Relaxed structures from a DFT study of Ta(NMe2)5 adsorbed on hydroxylated monoclinic HfO2(-111), with 2.3 terminal OH, 2.3 bridging OH and 2.3 H2O per nm²

They can include metastable forms and reference structures, such as a clean host or a free molecule. Learned potentials proposed many of the starting structures, and made any amorphous part.

A slab (C10H54Hf36N5O84Ta), relaxed in r2SCAN+rVV10 with the first 54 atoms held:
190
Lattice="11.8704 0 0 -4.9449 11.0328 0 0 0 35" pbc="T T F"
H 5.781 0.335 5.001
H 0.175 4.016 5.002
H 6.436 7.677 5
H 2.74 1.61 5.149
H 3.403 8.965 5.148
O 3.085 2.509 5.249
H 2.27 3.106 5.204
H 9.008 5.277 5.155
H 8.532 6.772 5.204
O 3.746 9.864 5.249
H 2.93 10.46 5.204
O -2.521 6.178 5.25
O 6.57 0.337 5.549
O 7.226 7.679 5.548
O 0.965 4.016 5.55
H 7.351 2.435 5.778
H 1.745 6.111 5.779
H -3.86 9.795 5.774
O 7.866 3.129 6.224
O 2.26 6.805 6.224
O -3.345 10.486 6.223
O 10.631 0.476 6.784
O 5.026 4.154 6.785
O -0.58 7.831 6.784
O 4.208 0.469 6.934
O -1.397 4.146 6.936
O 4.867 7.824 6.936
Hf 9.511 2.274 7.338
Hf 3.906 5.952 7.338
Hf -1.699 9.63 7.337
Hf 3.778 2.548 7.42
Hf -1.828 6.225 7.42
Hf 4.438 9.903 7.42
O 8.237 0.675 7.487
O 2.632 4.353 7.487
O -2.974 8.031 7.483
Hf 6.253 0.118 7.598
O 1.75 1.951 7.561
Hf 0.649 3.796 7.598
O 8.016 5.628 7.565
Hf 6.913 7.473 7.598
O 2.41 9.307 7.561
Hf 0.501 0.396 7.899
Hf 6.766 4.074 7.9
Hf 1.161 7.751 7.899
O 5.815 2.093 8.199
O 0.21 5.771 8.199
O 6.476 9.449 8.198
O -0.583 2.231 8.48
O 5.682 5.909 8.48
O 0.077 9.586 8.479
O 8.479 3.11 8.806
O 2.873 6.789 8.806
O -2.731 10.466 8.805
O 3.738 2.842 9.46
O -1.868 6.52 9.458
O 4.398 10.201 9.466
O 6.62 0.16 9.842
O 1.012 3.837 9.839
O 7.276 7.519 9.84
O 0.205 0.292 10.022
O 6.469 3.967 10.022
O 0.865 7.647 10.021
Hf 5.464 1.991 10.359
Hf -0.144 5.671 10.358
Hf 6.116 9.354 10.371
O 4.207 0.414 10.61
Hf -0.267 2.29 10.621
O -1.399 4.092 10.615
Hf 6 5.969 10.616
O 4.865 7.769 10.613
Hf 0.397 9.647 10.618
O 9.643 1.684 10.809
Hf 8.509 3.484 10.81
O 4.039 5.358 10.807
Hf 2.904 7.161 10.809
O -1.566 9.04 10.806
Hf -2.701 10.841 10.81
Hf 2.788 3.776 11.037
Hf -2.819 7.458 11.033
Hf 8.399 0.097 11.052
O 1.768 1.804 11.4
O 8.034 5.481 11.394
O 2.431 9.157 11.4
O 7.232 1.934 11.577
O 1.625 5.612 11.573
O -3.978 9.296 11.575
O 4.517 2.927 11.942
O -1.084 6.617 11.934
O 5.18 10.293 11.96
O -0.263 2.618 12.637
O 6.008 6.305 12.629
O 0.406 9.989 12.632
O 8.827 3.542 12.946
O 3.221 7.208 12.938
O -2.38 10.894 12.942
O 2.434 3.673 13.183
O -3.173 7.352 13.17
O 3.089 11.023 13.201
Hf 1.475 1.697 13.529
Hf 7.737 5.38 13.523
Hf 2.14 9.05 13.527
Hf 7.594 1.96 13.794
Hf 1.984 5.639 13.793
Hf -3.624 9.308 13.799
O 0.251 0.127 13.93
O 5.604 1.411 13.908
O 6.5 3.814 13.882
O -0.008 5.094 13.883
O 0.899 7.49 13.894
O 6.262 8.76 13.882
Hf 4.468 3.22 13.973
Hf -1.138 6.902 13.963
Hf 5.138 10.583 14.022
Hf -1.279 3.499 14.107
Hf 4.989 7.175 14.097
Hf -0.617 10.851 14.096
O 9.635 1.615 14.476
O 4.022 5.295 14.492
O -1.573 8.976 14.488
O 3.219 1.625 14.642
O -2.385 5.32 14.62
O 3.865 8.96 14.635
O 0.429 2.723 15.16
O 6.65 6.34 15.193
O 1.044 10.014 15.205
H 0.939 3.456 15.559
H 7.169 7.074 15.589
H 1.561 10.729 15.618
O 7.283 1.682 15.843
O 1.64 5.312 15.844
O -3.928 8.833 15.821
O 5.777 10.373 16.147
H 5.972 2.636 16.193
O 5.167 3.241 16.173
H 5.531 4.136 16.242
H 0.34 6.279 16.202
O -0.454 6.898 16.174
H 6.598 9.821 16.227
H 8.106 1.681 16.345
H -0.074 7.785 16.253
H -3.103 8.781 16.312
H 2.444 5.298 16.372
H 8.956 3.611 16.47
H 0.7 1.22 16.743
H -1.171 3.583 16.899
H 5.496 10.691 17.056
H -3.252 10.866 17.196
C 9.681 3.674 17.294
C 1.386 0.843 17.501
H 2.284 1.479 17.487
H 3.449 9.863 17.529
H 9.582 4.69 17.7
H 8.013 0.502 17.969
H 7.317 2.709 18.2
N 9.44 2.656 18.292
C 3.535 10.62 18.323
H 5.313 8.779 18.382
N 4.928 10.841 18.688
N 0.761 0.812 18.805
H 1.549 4.59 18.823
C 8.138 2.828 18.919
H 1.968 2.887 19.062
C 5.484 9.565 19.132
H 2.942 10.247 19.175
Ta 10.873 1.609 19.254
H -0.586 5.418 19.345
H 6.558 9.648 19.297
H 8.043 3.831 19.361
C 1.393 3.713 19.469
N -0.015 3.387 19.553
H -2.98 10.307 19.591
H 7.986 2.095 19.715
C 1.652 0.301 19.828
H 2.566 0.908 19.907
C -0.728 4.564 20.021
H -1.797 4.37 20.115
H 5.016 9.223 20.067
H 1.808 3.972 20.457
H 1.165 0.289 20.805
H 8.806 0.1 20.905
H -0.358 4.875 21.01
N 10.461 1.374 21.179
C 9.361 0.583 21.705
H 0.15 2.589 21.896
H 8.668 1.218 22.276
C -0.689 2.009 22.272
H 4.783 10.839 22.389
H 10.521 2.674 22.845
H -0.307 1.25 22.969

A slab (C10H54Hf36N5O84Ta), relaxed in r2SCAN+rVV10 with the first 54 atoms held:
190
Lattice="11.8704 0 0 -4.9449 11.0328 0 0 0 35" pbc="T T F"
H 5.781 0.335 5.001
H 0.175 4.016 5.002
H 6.436 7.677 5
H 2.74 1.61 5.149
H 3.403 8.965 5.148
O 3.085 2.509 5.249
H 2.27 3.106 5.204
H 9.008 5.277 5.155
O -2.521 6.178 5.25
H 8.532 6.772 5.204
O 3.746 9.864 5.249
H 2.93 10.46 5.204
O 6.57 0.337 5.549
O 7.226 7.679 5.548
O 0.965 4.016 5.55
H 7.351 2.435 5.778
H 1.745 6.111 5.779
H -3.86 9.795 5.774
O 7.866 3.129 6.224
O 2.26 6.805 6.224
O -3.345 10.486 6.223
O 10.631 0.476 6.784
O 5.026 4.154 6.785
O -0.58 7.831 6.784
O 4.208 0.469 6.934
O -1.397 4.146 6.936
O 4.867 7.824 6.936
Hf 9.511 2.274 7.338
Hf 3.906 5.952 7.338
Hf -1.699 9.63 7.337
Hf 3.778 2.548 7.42
Hf -1.828 6.225 7.42
Hf 4.438 9.903 7.42
O 8.237 0.675 7.487
O 2.632 4.353 7.487
O -2.974 8.031 7.483
Hf 6.253 0.118 7.598
O 1.75 1.951 7.561
Hf 0.649 3.796 7.598
O 8.016 5.628 7.565
Hf 6.913 7.473 7.598
O 2.41 9.307 7.561
Hf 0.501 0.396 7.899
Hf 6.766 4.074 7.9
Hf 1.161 7.751 7.899
O 5.815 2.093 8.199
O 0.21 5.771 8.199
O 6.476 9.449 8.198
O -0.583 2.231 8.48
O 5.682 5.909 8.48
O 0.077 9.586 8.479
O 8.479 3.11 8.806
O 2.873 6.789 8.806
O -2.731 10.466 8.805
O 3.736 2.845 9.459
O -1.867 6.524 9.46
O 4.398 10.202 9.46
O 6.618 0.16 9.84
O 1.012 3.839 9.84
O 7.278 7.516 9.839
O 0.205 0.293 10.022
O 6.47 3.969 10.021
O 0.865 7.647 10.021
Hf 5.46 1.994 10.359
Hf -0.143 5.672 10.36
Hf 6.121 9.349 10.361
O 4.206 0.414 10.61
Hf -0.266 2.293 10.624
O -1.399 4.091 10.608
Hf 6 5.97 10.617
O 4.866 7.769 10.607
Hf 0.395 9.646 10.619
O 9.646 1.682 10.815
Hf 8.511 3.484 10.81
O 4.04 5.362 10.811
Hf 2.903 7.162 10.811
O -1.565 9.039 10.81
Hf -2.702 10.842 10.809
Hf 8.393 0.098 11.039
Hf 2.786 3.78 11.039
Hf -2.817 7.458 11.037
O 1.768 1.806 11.401
O 8.037 5.481 11.395
O 2.431 9.158 11.398
O 7.234 1.936 11.573
O 1.626 5.615 11.576
O -3.979 9.295 11.571
O 4.514 2.933 11.933
O -1.087 6.606 11.941
O 5.174 10.28 11.943
O -0.253 2.644 12.642
O 6.015 6.319 12.631
O 0.408 9.983 12.633
O 8.837 3.54 12.947
O 3.228 7.219 12.945
O -2.377 10.896 12.942
O 2.432 3.676 13.191
O -3.174 7.36 13.179
O 3.087 11.023 13.186
Hf 1.477 1.7 13.528
Hf 7.745 5.379 13.519
Hf 2.141 9.054 13.528
Hf 7.594 1.961 13.792
Hf 1.99 5.643 13.811
Hf -3.615 9.319 13.798
O 0.238 0.137 13.868
O 5.601 1.41 13.874
O 6.507 3.815 13.862
O 0.005 5.087 13.922
O 0.9 7.493 13.878
O 6.269 8.764 13.905
Hf 4.469 3.226 13.967
Hf -1.133 6.907 13.971
Hf 5.129 10.577 13.978
Hf -1.278 3.502 14.117
Hf 4.994 7.176 14.101
Hf -0.612 10.857 14.096
O 9.631 1.605 14.473
O 4.035 5.298 14.483
O -1.573 8.976 14.485
O 3.22 1.624 14.636
O -2.382 5.323 14.614
O 3.882 8.978 14.643
O 0.387 2.645 15.207
O 6.66 6.335 15.199
O 1.049 10.022 15.2
H 0.9 3.345 15.65
H 7.174 7.05 15.619
H 1.564 10.742 15.611
O 7.219 1.655 15.831
O -3.938 9.027 15.847
O 1.674 5.391 15.862
H 5.966 2.579 16.135
O 5.158 3.195 16.109
H 0.359 6.317 16.206
O -0.454 6.914 16.168
H 6.647 9.968 16.188
O 5.842 10.577 16.154
H 11.145 0.437 16.262
H 5.503 4.08 16.296
H -0.106 7.811 16.273
H 7.97 1.676 16.433
H 2.472 5.4 16.399
H -3.14 9.029 16.384
H 9.484 3.362 16.519
H 7.998 4.292 16.807
C 8.938 3.983 17.266
H 9.554 4.88 17.421
H 5.395 0.706 17.641
H 3.831 1.539 17.607
H 5.109 5.715 17.634
H 3.222 10.511 17.622
H 9.166 0.931 17.797
H 7.311 6.314 18.22
C 8.614 0.173 18.349
C 4.586 1.089 18.267
H 4.356 4.241 18.289
H 10.684 2.41 18.41
N 8.729 3.24 18.477
C 5.008 5.076 18.529
H 4.115 0.238 18.783
H 4.402 10.621 18.926
N 6.302 4.608 18.985
C 10.004 2.934 19.1
N 7.614 0.774 19.205
N 5.1 2.045 19.224
C 7.169 5.766 19.163
H 1.515 10.026 19.219
H 4.519 5.701 19.293
Ta 6.994 2.718 19.423
H -1.354 3.857 19.412
H 8.148 5.47 19.54
H 3.184 2.888 19.591
H 6.726 6.474 19.879
C 1.975 10.742 19.915
H 9.874 2.301 19.979
C 4.054 2.48 20.128
H 2.679 10.171 20.539
H 6.139 0.111 20.561
H 3.69 1.638 20.736
H 4.415 3.254 20.808
N 7.31 2.952 21.364
H 6.225 4.745 21.547
H 8.457 1.206 21.614
C 8.08 2.042 22.198
C 6.8 4.056 22.161
H 7.623 4.612 22.631
H 8.933 2.562 22.655
H 7.462 1.646 23.016
H 6.153 3.685 22.969

A slab (C10H54Hf36N5O84Ta), relaxed in r2SCAN+rVV10 with the first 54 atoms held:
190
Lattice="11.8704 0 0 -4.9449 11.0328 0 0 0 35" pbc="T T F"
H 5.781 0.335 5.001
H 0.175 4.016 5.002
H 6.436 7.677 5
H 2.74 1.61 5.149
H 3.403 8.965 5.148
O 3.085 2.509 5.249
H 2.27 3.106 5.204
H 9.008 5.277 5.155
H 8.532 6.772 5.204
O 3.746 9.864 5.249
H 2.93 10.46 5.204
O -2.521 6.178 5.25
O 6.57 0.337 5.549
O 7.226 7.679 5.548
O 0.965 4.016 5.55
H 7.351 2.435 5.778
H 1.745 6.111 5.779
H -3.86 9.795 5.774
O 7.866 3.129 6.224
O 2.26 6.805 6.224
O -3.345 10.486 6.223
O 10.631 0.476 6.784
O 5.026 4.154 6.785
O -0.58 7.831 6.784
O 4.208 0.469 6.934
O -1.397 4.146 6.936
O 4.867 7.824 6.936
Hf 9.511 2.274 7.338
Hf 3.906 5.952 7.338
Hf -1.699 9.63 7.337
Hf 3.778 2.548 7.42
Hf -1.828 6.225 7.42
Hf 4.438 9.903 7.42
O 8.237 0.675 7.487
O 2.632 4.353 7.487
O -2.974 8.031 7.483
Hf 6.253 0.118 7.598
O 1.75 1.951 7.561
Hf 0.649 3.796 7.598
O 8.016 5.628 7.565
Hf 6.913 7.473 7.598
O 2.41 9.307 7.561
Hf 0.501 0.396 7.899
Hf 6.766 4.074 7.9
Hf 1.161 7.751 7.899
O 5.815 2.093 8.199
O 0.21 5.771 8.199
O 6.476 9.449 8.198
O -0.583 2.231 8.48
O 5.682 5.909 8.48
O 0.077 9.586 8.479
O 8.479 3.11 8.806
O 2.873 6.789 8.806
O -2.731 10.466 8.805
O 3.737 2.845 9.461
O -1.868 6.524 9.46
O 4.398 10.199 9.46
O 6.618 0.161 9.839
O 1.013 3.837 9.839
O 7.278 7.517 9.84
O 0.206 0.291 10.021
O 6.47 3.969 10.022
O 0.865 7.647 10.021
Hf 5.462 1.994 10.361
Hf -0.144 5.672 10.36
Hf 6.122 9.349 10.361
O 4.206 0.414 10.61
Hf -0.264 2.29 10.619
O -1.398 4.091 10.61
Hf 5.999 5.97 10.622
O 4.866 7.769 10.61
Hf 0.396 9.646 10.619
O 9.645 1.682 10.81
Hf 8.51 3.484 10.809
O 4.04 5.36 10.81
Hf 2.904 7.162 10.811
O -1.564 9.039 10.812
Hf -2.7 10.84 10.811
Hf 8.394 0.099 11.039
Hf 2.787 3.778 11.04
Hf -2.817 7.457 11.039
O 1.772 1.803 11.399
O 8.036 5.482 11.396
O 2.431 9.158 11.399
O 7.232 1.936 11.574
O 1.628 5.614 11.571
O -3.978 9.293 11.576
O 4.518 2.935 11.942
O -1.09 6.608 11.939
O 5.179 10.286 11.942
O -0.251 2.629 12.633
O 6.01 6.311 12.636
O 0.409 9.992 12.632
O 8.832 3.538 12.94
O 3.229 7.218 12.947
O -2.379 10.897 12.946
O 2.428 3.67 13.187
O -3.171 7.353 13.186
O 3.094 11.027 13.184
Hf 1.481 1.698 13.529
Hf 7.747 5.376 13.522
Hf 2.139 9.054 13.53
Hf 7.594 1.958 13.798
Hf 1.991 5.64 13.798
Hf -3.618 9.318 13.805
O 0.24 0.136 13.887
O 5.604 1.412 13.893
O 6.511 3.811 13.897
O 0 5.087 13.89
O 0.896 7.493 13.869
O 6.264 8.765 13.901
Hf 4.473 3.224 13.973
Hf -1.134 6.9 13.974
Hf 5.13 10.576 13.977
Hf -1.273 3.498 14.096
Hf 4.989 7.172 14.113
Hf -0.611 10.853 14.1
O 9.635 1.62 14.487
O 4.037 5.282 14.469
O -1.576 8.975 14.486
O 3.224 1.627 14.642
O 9.489 5.301 14.632
O 3.882 8.982 14.636
O 0.386 2.66 15.198
O 6.681 6.351 15.177
O 1.048 10.017 15.197
H 0.895 3.372 15.628
H 7.189 7.071 15.598
H 1.562 10.737 15.613
O 7.258 1.585 15.83
O 1.654 5.378 15.831
O -3.952 9.014 15.85
H 5.955 2.599 16.218
O 5.177 3.235 16.187
H 0.358 6.298 16.187
O -0.451 6.905 16.159
H 6.607 9.967 16.211
O 5.811 10.582 16.17
H 11.125 0.438 16.276
H 5.573 4.116 16.296
H -0.094 7.797 16.273
H 8.067 1.563 16.351
H 2.427 5.356 16.408
H -3.158 9.005 16.393
H 7.867 4.871 16.81
H 3.463 7.077 16.849
H 2.818 3.416 16.998
H 5.169 6.593 17.082
H 2.442 1.771 17.489
H 7.475 3.317 17.578
C 4.243 6.85 17.597
C 2.435 2.821 17.823
C 7.684 4.367 17.769
H 1.382 3.097 17.999
H 7.222 6.954 18.017
H 4.404 7.796 18.14
H 6.346 0.724 18.227
H 1.763 6.184 18.241
H 8.624 4.429 18.339
H 4.627 1.114 18.395
N 6.595 4.977 18.504
N 3.844 5.773 18.48
C 5.577 1.084 18.926
C 6.98 6.325 18.887
N 3.228 3.016 19.01
C 2.522 6.063 19.027
Ta 4.882 4.155 19.267
H 7.995 1.962 19.378
N 5.914 2.396 19.442
H 6.19 6.825 19.446
H 7.879 6.297 19.522
H 2.533 7.003 19.601
H 5.506 0.34 19.735
H 2.196 5.263 19.692
H 2.761 1.1 19.791
C 2.752 2.163 20.079
C 7.225 2.343 20.064
H 1.715 2.416 20.345
H 7.533 3.331 20.41
H 4.422 6.712 20.833
H 7.214 1.665 20.931
H 3.363 2.268 20.976
N 4.871 4.683 21.176
C 4.646 6.037 21.656
H 5.344 2.784 21.949
H 5.531 6.416 22.184
C 5.158 3.799 22.293
H 3.804 6.065 22.361
H 6.041 4.143 22.849
H 4.315 3.78 22.998

A slab (C10H54Hf36N5O84Ta), relaxed in r2SCAN+rVV10 with the first 54 atoms held:
190
Lattice="11.8704 0 0 -4.9449 11.0328 0 0 0 35" pbc="T T F"
H 5.781 0.335 5.001
H 0.175 4.016 5.002
H 6.436 7.677 5
H 2.74 1.61 5.149
H 3.403 8.965 5.148
O 3.085 2.509 5.249
H 2.27 3.106 5.204
H 9.008 5.277 5.155
H 8.532 6.772 5.204
O 3.746 9.864 5.249
H 2.93 10.46 5.204
O -2.521 6.178 5.25
O 6.57 0.337 5.549
O 7.226 7.679 5.548
O 0.965 4.016 5.55
H 7.351 2.435 5.778
H 1.745 6.111 5.779
H -3.86 9.795 5.774
O 7.866 3.129 6.224
O 2.26 6.805 6.224
O -3.345 10.486 6.223
O 10.631 0.476 6.784
O 5.026 4.154 6.785
O -0.58 7.831 6.784
O 4.208 0.469 6.934
O -1.397 4.146 6.936
O 4.867 7.824 6.936
Hf 9.511 2.274 7.338
Hf 3.906 5.952 7.338
Hf -1.699 9.63 7.337
Hf 3.778 2.548 7.42
Hf -1.828 6.225 7.42
Hf 4.438 9.903 7.42
O 8.237 0.675 7.487
O 2.632 4.353 7.487
O -2.974 8.031 7.483
Hf 6.253 0.118 7.598
O 1.75 1.951 7.561
Hf 0.649 3.796 7.598
O 8.016 5.628 7.565
Hf 6.913 7.473 7.598
O 2.41 9.307 7.561
Hf 0.501 0.396 7.899
Hf 6.766 4.074 7.9
Hf 1.161 7.751 7.899
O 5.815 2.093 8.199
O 0.21 5.771 8.199
O 6.476 9.449 8.198
O -0.583 2.231 8.48
O 5.682 5.909 8.48
O 0.077 9.586 8.479
O 8.479 3.11 8.806
O 2.873 6.789 8.806
O -2.731 10.466 8.805
O 3.738 2.845 9.461
O -1.868 6.524 9.459
O 4.398 10.2 9.46
O 6.618 0.161 9.839
O 1.013 3.837 9.839
O 7.278 7.517 9.84
O 0.206 0.291 10.021
O 6.47 3.97 10.022
O 0.865 7.648 10.021
Hf 5.462 1.994 10.36
Hf -0.144 5.672 10.36
Hf 6.122 9.349 10.361
O 4.206 0.415 10.61
Hf -0.264 2.29 10.618
O -1.399 4.091 10.61
Hf 5.999 5.97 10.622
O 4.866 7.769 10.609
Hf 0.396 9.647 10.619
O 9.645 1.682 10.81
Hf 8.51 3.484 10.809
O 4.04 5.361 10.81
Hf 2.904 7.163 10.811
O -1.565 9.04 10.812
Hf -2.701 10.84 10.81
Hf 8.394 0.099 11.039
Hf 2.787 3.778 11.039
Hf -2.817 7.457 11.039
O 1.772 1.803 11.399
O 8.036 5.482 11.396
O 2.43 9.159 11.399
O 7.232 1.936 11.574
O 1.628 5.615 11.57
O -3.978 9.293 11.576
O 4.518 2.935 11.942
O -1.09 6.609 11.938
O 5.178 10.286 11.941
O -0.251 2.629 12.632
O 6.01 6.312 12.636
O 0.409 9.992 12.632
O 8.832 3.538 12.94
O 3.229 7.219 12.947
O -2.379 10.897 12.946
O 2.428 3.67 13.186
O -3.171 7.353 13.186
O 3.094 11.028 13.184
Hf 1.481 1.699 13.529
Hf 7.747 5.377 13.522
Hf 2.139 9.055 13.53
Hf 7.594 1.959 13.799
Hf 1.991 5.64 13.797
Hf -3.618 9.318 13.805
O 0.239 0.136 13.886
O 5.604 1.413 13.894
O 6.511 3.812 13.895
O -0.001 5.088 13.888
O 0.897 7.493 13.871
O 6.264 8.766 13.902
Hf 4.473 3.224 13.972
Hf -1.134 6.9 13.974
Hf 5.13 10.577 13.976
Hf -1.273 3.499 14.095
Hf 4.989 7.173 14.113
Hf -0.611 10.853 14.1
O 9.636 1.62 14.486
O 4.037 5.282 14.466
O -1.576 8.976 14.486
O 3.225 1.628 14.641
O 9.489 5.301 14.632
O 3.882 8.983 14.636
O 0.386 2.662 15.197
O 6.68 6.351 15.176
O 1.048 10.018 15.197
H 0.895 3.375 15.624
H 7.188 7.07 15.598
H 1.562 10.737 15.615
O 7.261 1.593 15.831
O 1.654 5.37 15.828
O -3.952 9.016 15.851
H 5.955 2.61 16.221
O 5.179 3.247 16.188
H 0.357 6.293 16.186
O -0.45 6.901 16.159
H 6.608 9.969 16.211
O 5.811 10.584 16.169
H 11.125 0.44 16.275
H 5.579 4.128 16.281
H -0.091 7.793 16.275
H 8.07 1.57 16.352
H 2.425 5.346 16.406
H -3.158 9.007 16.393
H 7.874 4.91 16.802
H 3.442 7.088 16.828
H 2.814 3.401 16.977
H 5.151 6.614 17.066
H 2.462 1.753 17.473
H 7.483 3.349 17.556
C 4.221 6.863 17.578
C 2.44 2.804 17.804
C 7.685 4.399 17.756
H 1.383 3.064 17.979
H 7.203 6.983 18.006
H 4.374 7.806 18.126
H 6.363 0.739 18.216
H 1.744 6.181 18.217
H 8.62 4.461 18.334
H 4.642 1.122 18.377
N 6.587 5 18.486
N 3.826 5.778 18.454
C 5.59 1.099 18.912
C 6.962 6.349 18.874
N 3.23 3.015 18.99
C 2.503 6.059 19.002
Ta 4.877 4.166 19.241
H 8.004 1.992 19.358
N 5.921 2.414 19.422
H 6.166 6.843 19.431
H 7.858 6.326 19.513
H 2.509 6.996 19.581
H 5.521 0.358 19.723
H 2.18 5.254 19.663
H 2.783 1.099 19.783
C 7.232 2.371 20.044
C 2.76 2.163 20.064
H 1.719 2.406 20.323
H 7.534 3.361 20.388
H 4.393 6.722 20.801
H 7.225 1.694 20.912
H 3.366 2.283 20.962
N 4.86 4.699 21.149
C 4.621 6.051 21.626
H 5.347 2.806 21.929
H 5.501 6.439 22.156
C 5.156 3.821 22.269
H 3.777 6.072 22.329
H 6.04 4.173 22.82
H 4.316 3.801 22.977
